Relaxed surfaces of MgLi7Ge4Cu4 (P-43m)

Miller indices refer to the conventional cell with roughly a = 5.9 Å. A slab's termination, or an adsorbate's site, needn't be the most stable one. Unless it was free, the lattice is the bulk crystal's, which may come from another functional.

A (111) slab (12 Cu, 12 Ge, 21 Li and 3 Mg atoms), relaxed in r2SCAN+rVV10 with the first 16 atoms held:
48
Lattice="8.403 0 0 4.2015 7.2772 0 0 0 23.842" pbc="T T F"
Li 8.403 4.851 10.591
Li 2.173 1.254 10.708
Li 6.23 1.254 10.708
Li 4.201 4.768 10.708
Ge 4.201 2.426 11.536
Ge 8.403 2.426 11.536
Ge 6.302 6.064 11.536
Ge 10.504 6.064 11.536
Cu 0 0 12.436
Cu 4.201 0.039 12.38
Cu 2.135 3.619 12.38
Cu 6.268 3.619 12.38
Li 2.101 1.213 13.252
Li 6.302 1.213 13.252
Li 4.201 4.851 13.252
Mg 8.403 4.851 13.252
Li 0 0 6.927
Li 4.201 0.035 7.038
Li 2.131 3.621 7.038
Li 6.272 3.621 7.038
Ge 2.105 1.215 8.142
Ge 6.298 1.215 8.142
Ge 4.201 4.847 8.142
Ge 8.403 4.851 8.079
Cu 8.403 2.451 8.614
Cu 6.325 6.051 8.614
Cu 10.481 6.051 8.614
Cu 4.201 2.426 8.827
Mg 0 0 9.716
Li 6.328 3.653 9.716
Li 10.478 3.653 9.716
Li 8.403 7.248 9.716
Li 4.201 2.426 14.12
Li 8.403 2.326 14.261
Li 6.216 6.114 14.261
Li 10.59 6.114 14.261
Ge 6.31 3.643 15.327
Ge 10.496 3.643 15.327
Ge 8.403 7.268 15.327
Ge 0 0 15.405
Cu 2.098 1.212 15.686
Cu 6.305 1.212 15.686
Cu 4.201 4.854 15.686
Cu 8.403 4.851 15.735
Mg 4.201 2.426 16.821
Li 8.403 2.413 16.838
Li 6.292 6.071 16.838
Li 10.514 6.071 16.838

A (110) slab (12 Cu, 12 Ge, 21 Li and 3 Mg atoms), relaxed in r2SCAN+rVV10 with the first 16 atoms held:
48
Lattice="5.9418 0 0 0 8.403 0 0 0 24.8957" pbc="T T F"
Ge 0 2.101 11.433
Li 2.971 2.101 11.433
Cu 1.51 4.201 11.399
Li 4.405 4.201 11.361
Ge 0 6.302 11.433
Li 2.971 6.302 11.433
Cu 1.51 0 11.467
Li 4.405 0 11.505
Li 0 0 13.534
Ge 2.971 0 13.534
Li 1.536 2.029 13.534
Cu 4.432 2.067 13.534
Mg 0 4.201 13.534
Ge 2.971 4.201 13.534
Cu 4.432 6.336 13.534
Li 1.536 6.374 13.534
Li 5.149 0 6.015
Li 4.704 4.201 6.878
Li 3.036 2.011 7.214
Li 3.036 6.392 7.214
Ge 0.134 2.082 7.254
Ge 0.134 6.321 7.254
Cu 1.433 0 7.406
Cu 1.367 4.201 7.471
Ge 3.045 0 9.229
Ge 3.087 4.201 9.161
Mg 5.835 0 9.295
Li 1.575 2.163 9.364
Cu 4.458 2.154 9.353
Li 5.888 4.201 9.387
Li 1.575 6.24 9.364
Cu 4.458 6.249 9.353
Cu 1.498 0 15.531
Li 4.448 0 15.577
Cu 1.533 4.201 15.631
Ge 0.102 2.107 15.748
Li 2.822 2.098 15.717
Li 4.429 4.201 15.704
Ge 0.102 6.296 15.748
Li 2.822 6.305 15.717
Cu 4.372 2.102 17.513
Cu 4.372 6.301 17.513
Ge 3.041 0 17.732
Ge 3.025 4.201 17.738
Mg 0.146 0 17.803
Li 0.135 4.201 17.786
Li 2.209 2.123 19.005
Li 2.209 6.28 19.005

A (211) slab (20 Cu, 20 Ge, 35 Li and 5 Mg atoms), relaxed in r2SCAN+rVV10 with the first 24 atoms held:
80
Lattice="8.403 0 0 0 10.2915 0 0 0 26.4683" pbc="T T F"
Li 2.101 0 12.031
Li 6.302 0 12.031
Cu 2.067 2.559 12.011
Cu 6.336 2.559 12.011
Ge 2.101 5.146 12.031
Ge 6.302 5.146 12.031
Li 2.173 7.748 12.073
Li 6.23 7.748 12.073
Li 4.201 0.769 13.244
Li 0 0.887 13.161
Li 0 3.431 13.244
Mg 4.201 3.431 13.244
Cu 4.201 6.045 13.244
Ge 0 8.576 13.244
Ge 4.201 8.576 13.244
Cu 0 5.989 13.283
Cu 2.135 9.42 14.437
Cu 6.268 9.42 14.437
Ge 2.101 1.715 14.457
Ge 6.302 1.715 14.457
Li 2.029 4.318 14.498
Li 6.374 4.318 14.498
Li 2.101 6.861 14.457
Li 6.302 6.861 14.457
Li 6.32 3.694 7.073
Li 2.118 4.215 7.103
Ge 2.1 1.602 7.286
Li 6.534 6.767 7.384
Li 1.194 7.125 7.497
Cu 2.17 9.602 7.531
Mg 4.461 0.088 8.224
Ge 4.317 5.045 8.318
Li 4.051 7.532 8.272
Li 8.276 10.127 8.305
Ge 8.321 5.052 8.383
Cu 0.226 2.614 8.497
Cu 4.005 2.651 8.461
Cu 2.192 5.927 9.511
Ge 6.262 8.577 9.527
Li 6.307 3.463 9.639
Ge 2.09 8.526 9.609
Li 2.1 0.835 9.728
Li 6.41 0.902 9.746
Li 2.108 3.488 9.725
Cu 6.196 5.971 9.661
Mg 0 6.912 10.572
Li 4.201 4.352 10.738
Ge 0.027 1.719 10.804
Ge 4.242 1.728 10.814
Li 4.179 6.898 10.805
Cu 4.203 9.444 10.828
Li 8.399 4.234 10.851
Cu 8.382 9.499 10.859
Cu 4.217 2.534 15.641
Li 4.447 0.122 15.669
Mg 8.226 0.144 15.674
Cu 0.046 2.686 15.676
Li 0.024 7.69 15.735
Li 4.213 7.757 15.677
Ge 8.396 5.151 15.751
Ge 4.218 5.07 15.882
Li 2.222 3.393 16.737
Li 2.223 0.712 16.777
Cu 2.058 5.972 16.83
Cu 6.337 5.972 16.763
Li 6.291 2.956 16.961
Ge 2.125 8.437 17.141
Ge 6.359 8.473 17.187
Cu 4.22 9.434 17.835
Cu 0.086 9.474 17.912
Ge 0.188 1.596 18.103
Ge 4.185 1.578 18.06
Li 0.106 4.144 18.218
Mg 4.294 6.801 18.302
Li 0.083 6.935 18.278
Li 6.348 0.399 18.876
Cu 2.204 2.601 18.944
Ge 2.511 4.956 18.972
Li 4.772 3.755 19.305
Li 2.199 10.26 19.264

A (221) slab (24 Cu, 24 Ge, 42 Li and 6 Mg atoms), relaxed in r2SCAN+rVV10 with the first 40 atoms held:
96
Lattice="8.403 0 0 4.2015 12.6045 0 0 0 26.6479" pbc="T T F"
Li 8.403 2.077 10.986
Li 4.201 2.029 11.121
Cu 6.336 8.38 11.062
Cu 10.47 8.38 11.062
Ge 2.101 3.501 11.565
Ge 6.302 3.501 11.565
Mg 4.201 9.803 11.565
Li 8.403 9.803 11.565
Cu 8.403 4.936 12.037
Cu 4.201 4.913 12.101
Li 6.374 11.252 12.078
Li 10.432 11.252 12.078
Ge 0 0 12.556
Ge 4.201 0 12.556
Li 2.101 6.302 12.556
Li 6.302 6.302 12.556
Cu 2.135 1.378 13.043
Cu 6.268 1.378 13.043
Li 8.403 7.679 12.966
Li 4.201 7.631 13.102
Li 4.201 2.801 13.546
Mg 8.403 2.801 13.546
Ge 6.302 9.103 13.546
Ge 10.504 9.103 13.546
Cu 8.403 10.538 14.017
Li 2.173 4.249 14.058
Li 6.23 4.249 14.058
Cu 4.201 10.515 14.081
Ge 4.201 5.602 14.536
Ge 8.403 5.602 14.536
Li 6.302 11.904 14.536
Li 10.504 11.904 14.536
Li 4.201 0.676 14.947
Cu 6.268 6.98 15.023
Cu 10.538 6.98 15.023
Li 8.403 0.628 15.082
Ge 2.101 2.101 15.527
Ge 6.302 2.101 15.527
Li 4.201 8.403 15.527
Mg 8.403 8.403 15.527
Li 8.404 3.442 7.022
Ge 2.139 4.983 7.779
Ge 6.266 4.982 7.781
Li 4.2 11.303 7.768
Li 2.317 0.086 7.881
Li 6.085 0.086 7.88
Cu 8.404 5.994 8.235
Cu 4.203 6.15 8.244
Li 10.452 7.65 8.532
Li 6.356 7.65 8.532
Ge 8.403 1.285 8.564
Ge 4.202 1.474 8.705
Li 8.402 9.486 8.814
Cu 2.045 2.722 8.864
Cu 6.359 2.722 8.862
Li 4.202 9.07 9.005
Mg 4.202 4.047 9.507
Ge 6.242 10.566 9.557
Ge 10.562 10.565 9.557
Li 8.402 4.047 9.655
Cu 8.403 11.887 9.971
Cu 4.203 11.949 10.141
Li 2.045 5.664 10.234
Li 6.355 5.666 10.234
Ge 8.401 7.143 10.398
Li 2.106 0.703 10.489
Li 6.3 0.703 10.489
Ge 4.199 7.043 10.528
Cu 4.205 3.536 15.91
Cu 8.408 3.595 15.951
Li 6.21 9.891 16.087
Li 10.596 9.891 16.087
Li 2.102 4.687 16.524
Li 6.307 4.687 16.525
Ge 8.404 11.304 16.83
Cu 2.084 0.022 16.913
Cu 6.323 0.022 16.914
Li 4.202 6.287 16.877
Ge 4.202 11.331 16.903
Li 8.404 6.327 17.246
Li 8.405 1.708 17.347
Mg 4.203 1.546 17.608
Ge 6.288 7.798 17.754
Ge 10.52 7.798 17.755
Cu 4.203 9.083 17.848
Cu 8.404 9.018 17.896
Ge 8.405 4.146 18.419
Ge 4.202 4.247 18.5
Li 6.374 10.486 18.547
Li 10.433 10.485 18.548
Cu 2.057 5.52 18.721
Cu 6.352 5.52 18.721
Li 12.601 12.6 19.152
Li 2.065 2.953 19.354
Li 6.341 2.953 19.354
Mg 4.204 6.928 19.427
